Trigonal CeOI2 from first principles

This crystal was derived from ThOI2 (R3m; itself a constructed crystal) by replacing Th by Ce.

Structure relaxed by rev-vdW-DF2 in the program VASP. Also run on that structure: MS0 (VASP) and the hybrid revM11 (VASP). Relaxed separately: the machine-learned potential SevenNet-l3i5+D3(BJ).

Computing times, on virtual CPUs of a shared AMD EPYC server
Method | k-points | One run
rev-vdW-DF2 (VASP) | 10×10×10 | 7.7 min on 1 CPU
MS0 (VASP) | 10×10×10 | 16 min on 1 CPU
revM11 (VASP) | 5×5×5 | 23 min on 16 CPUs
SevenNet-l3i5+D3(BJ) | n/a | under 1 s on 1 CPU
One run is the wall time to compute the 4-atom cell from scratch, at fixed geometry with those k-points, plus any analysis of its bands, orbitals and charges, which differs between methods.

Spin-orbit coupling is left out of the properties listed below, though the crystal holds I. The formation energy's elemental references include the I2 molecule. MS0 is the first meta-GGA “made simple”. MS0 typically makes a semiconductor's gap 0.6 eV too narrow. revM11 is a long-range-corrected hybrid meta-GGA of the Minnesota family, which was fitted to molecules and leaves out a solid's screening. revM11 typically makes a semiconductor's gap 4.3 eV too wide.

The crystal is trigonal (R3m). Its primitive cell in JSON:
{"lattice_angstrom": [[1.9682, 3.4091, 0.0], [-1.9682, 3.4091, 0.0], [0.0, -2.2727, 8.1018]], "species": ["O", "I", "I", "Ce"], "fractional": [[0.6666, 0.6666, 0.9998], [0.4308, 0.4308, 0.2924], [0.2358, 0.2358, 0.7073], [0.9999, 0.9999, 0.9996]]}

Property | Method and value
Band gap (eV) | rev-vdW-DF2 gives 0.21, MS0 gives 0.34, revM11 gives 5.57
Formation energy (eV/atom) | rev-vdW-DF2 gives −2.323, SevenNet-l3i5+D3(BJ) gives −2.248
Volume per atom (Å³) | rev-vdW-DF2 gives 27.18, SevenNet-l3i5+D3(BJ) gives 27.30
Bulk modulus (GPa) | rev-vdW-DF2 gives 39, SevenNet-l3i5+D3(BJ) gives 37
Harmonic-mean hole mass (m_e) | MS0 gives 0.55
Shear modulus (GPa) | rev-vdW-DF2 gives 17, SevenNet-l3i5+D3(BJ) gives 12

The rev-vdW-DF2 gap is so narrow that the bands may be crossed or inverted.

At 0 K, rev-vdW-DF2 finds no imaginary vibration at the zone centre.